Relaxed structures: P-3m1 Ag2F(10-10) on Pnma BeAl2O4(100)

3 cells of Ag2F(10-10) on 2 of BeAl2O4(100), with [0001] along [010]; the film is strained by −0.9% and −4.4% in the plane and +4.7% along its normal. The learned potential PET-MAD placed the film on the substrate, for up to three pairs of terminations. DFT then relaxed up to 6 Å on each side of the interface, with the rest of the substrate held and the rest of the film rigid, and the same atoms of each slab alone.

The interface (30 Ag, 32 Al, 16 Be, 15 F and 64 O atoms), relaxed in r2SCAN+rVV10:
157
Lattice="0 5.4603 0 -8.8292 0 0 0 0 44.8" pbc="T T F"
O -5.521 0.085 6.749
O -1.106 0.085 6.749
O -5.522 2.645 6.75
O -1.108 2.645 6.75
Al -6.339 4.096 6.765
Al -1.924 4.096 6.765
Be -6.275 1.365 7.32
Be -1.861 1.365 7.32
O -7.775 1.364 7.586
O -3.361 1.364 7.586
O -7.763 4.095 7.687
O -3.348 4.095 7.687
Al -8.785 0.066 8.297
Al -4.371 0.066 8.297
Al -8.785 2.663 8.296
Al -4.37 2.663 8.296
O -5.514 1.365 8.955
O -1.099 1.365 8.955
O -5.372 4.095 9.105
O -0.958 4.095 9.105
Be -6.912 4.094 9.329
Be -2.497 4.094 9.329
O -7.696 2.83 9.885
O -3.281 2.83 9.885
O -7.696 5.359 9.885
O -3.281 5.359 9.885
Al -6.632 1.364 10.434
Al -2.217 1.364 10.434
Al -4.44 4.095 10.877
Al -0.026 4.095 10.877
O -5.489 0.083 11.472
O -1.075 0.083 11.472
O -5.489 2.647 11.472
O -1.075 2.647 11.472
Be -4.706 1.365 12.133
Be -0.291 1.365 12.133
O -7.562 1.365 12.157
O -3.148 1.365 12.157
O -7.763 4.095 12.375
O -3.348 4.095 12.375
Al -6.622 0 13.004
Al -2.207 0 13.004
Al -6.622 2.73 13.004
Al -2.207 2.73 13.004
O -5.481 1.365 13.633
O -1.067 1.365 13.633
Be -8.538 4.095 13.875
O -5.681 4.095 13.851
Be -4.123 4.095 13.875
O -1.267 4.095 13.851
O -7.755 2.813 14.536
O -3.34 2.813 14.536
O -7.755 5.377 14.536
O -3.34 5.377 14.536
Al -8.807 1.365 15.137
Al -4.392 1.365 15.137
Al -6.6 4.095 15.56
Al -2.185 4.095 15.56
O -5.547 0.083 16.161
O -1.133 0.083 16.161
O -5.547 2.647 16.161
O -1.133 2.647 16.161
O -7.889 1.365 16.845
Be -6.331 1.365 16.822
O -3.474 1.365 16.845
Be -1.916 1.365 16.822
O -7.688 4.095 17.063
O -3.274 4.095 17.063
Al -4.415 0 17.693
Al 0 0 17.693
Al -4.415 2.73 17.693
Al 0 2.73 17.693
O -5.555 1.365 18.322
O -1.141 1.365 18.322
O -5.355 4.095 18.54
O -0.941 4.095 18.54
Be -6.913 4.095 18.564
Be -2.499 4.095 18.564
O -7.697 2.813 19.224
O -3.282 2.813 19.224
O -7.697 5.377 19.224
O -3.282 5.377 19.224
Al -6.639 1.367 19.839
Al -2.238 1.367 19.827
Al -4.441 4.093 20.247
Al -0.012 4.094 20.254
O -5.486 0.087 20.844
O -1.068 0.087 20.844
O -5.489 2.645 20.845
O -1.068 2.644 20.848
Be -0.293 1.366 21.449
Be -4.709 1.368 21.496
O -3.148 1.364 21.532
O -7.566 1.366 21.571
O -3.336 4.084 21.741
O -7.733 4.097 21.757
Al -6.587 2.755 22.427
Al -2.216 2.75 22.408
Al -6.582 5.439 22.415
Al -2.215 5.432 22.385
O -5.481 1.369 22.995
O -1.14 1.363 23.014
Be -8.521 4.095 23.216
O -5.631 4.099 23.218
Be -4.094 4.082 23.229
O -1.234 4.099 23.187
O -7.811 2.81 23.91
O -3.414 2.788 23.918
O -7.81 5.4 23.896
O -3.413 5.394 23.873
Al -8.701 1.379 24.203
Al -4.296 1.355 24.415
F -5.72 1.244 25.492
Ag -2.1 4.264 25.475
Ag -5.332 4.213 25.601
F -0.459 1.245 25.814
Ag -8.037 4.265 25.876
F -3.408 1.187 26.107
Ag -1.974 2.406 27.412
Ag -5.028 2.348 27.509
Ag -7.887 2.319 27.617
Ag -3.538 4.631 27.934
Ag -6.444 4.577 28.216
Ag -0.652 4.587 28.203
F -2.089 0.786 29.14
F -7.955 0.696 29.21
F -4.978 0.733 29.186
Ag -3.515 2.558 30.008
Ag -6.444 2.498 30.138
Ag -0.599 2.501 30.114
Ag -7.939 4.592 31.038
Ag -4.979 4.613 31.022
Ag -2.057 4.626 30.998
F -6.463 0.846 31.916
F -3.52 0.846 31.916
F -0.577 0.846 31.916
Ag -7.934 2.52 32.805
Ag -4.991 2.52 32.805
Ag -2.048 2.52 32.805
Ag -6.466 4.681 33.687
Ag -3.523 4.681 33.687
Ag -0.58 4.681 33.687
F -7.936 0.666 34.842
F -4.992 0.666 34.842
F -2.049 0.666 34.842
Ag -6.466 2.521 35.359
Ag -3.523 2.521 35.359
Ag -0.58 2.521 35.359
Ag -7.94 4.453 36.69
Ag -4.997 4.453 36.69
Ag -2.054 4.453 36.69
Ag -7.936 1.996 37.729
Ag -4.993 1.996 37.729
Ag -2.05 1.996 37.729
F -6.461 0.259 38.028
F -3.518 0.259 38.028
F -0.575 0.259 38.028

The strained slab of P-3m1 Ag2F(10-10) alone (30 Ag and 15 F atoms), relaxed in r2SCAN+rVV10:
45
Lattice="0 5.4603 0 -8.8292 0 0 0 0 25.6" pbc="T T F"
F -6.492 1.462 6.683
F -3.552 1.458 6.686
F -0.606 1.466 6.676
Ag -7.966 5.169 7.005
Ag -5.023 5.161 7.005
Ag -2.074 5.166 7.004
Ag -7.964 2.701 8.056
Ag -5.021 2.696 8.066
Ag -2.078 2.699 8.059
Ag -6.493 4.671 9.343
Ag -3.547 4.671 9.341
Ag -0.605 4.671 9.344
F -7.96 1.046 9.933
F -5.018 1.04 9.941
F -2.075 1.044 9.935
Ag -6.487 2.547 11.035
Ag -3.544 2.547 11.035
Ag -0.601 2.547 11.035
Ag -7.958 4.683 11.913
Ag -5.015 4.683 11.913
Ag -2.072 4.684 11.913
F -6.481 0.906 12.836
F -3.538 0.906 12.836
F -0.595 0.906 12.836
Ag -7.952 2.58 13.725
Ag -5.009 2.58 13.725
Ag -2.066 2.58 13.725
Ag -6.484 4.741 14.607
Ag -3.541 4.741 14.607
Ag -0.598 4.741 14.607
F -7.954 0.726 15.763
F -5.011 0.726 15.763
F -2.067 0.726 15.763
Ag -6.484 2.581 16.28
Ag -3.541 2.581 16.28
Ag -0.598 2.581 16.28
Ag -7.958 4.513 17.61
Ag -5.015 4.513 17.61
Ag -2.072 4.513 17.61
Ag -7.954 2.057 18.649
Ag -5.011 2.057 18.649
Ag -2.068 2.057 18.649
F -6.479 0.319 18.948
F -3.536 0.319 18.948
F -0.593 0.319 18.948
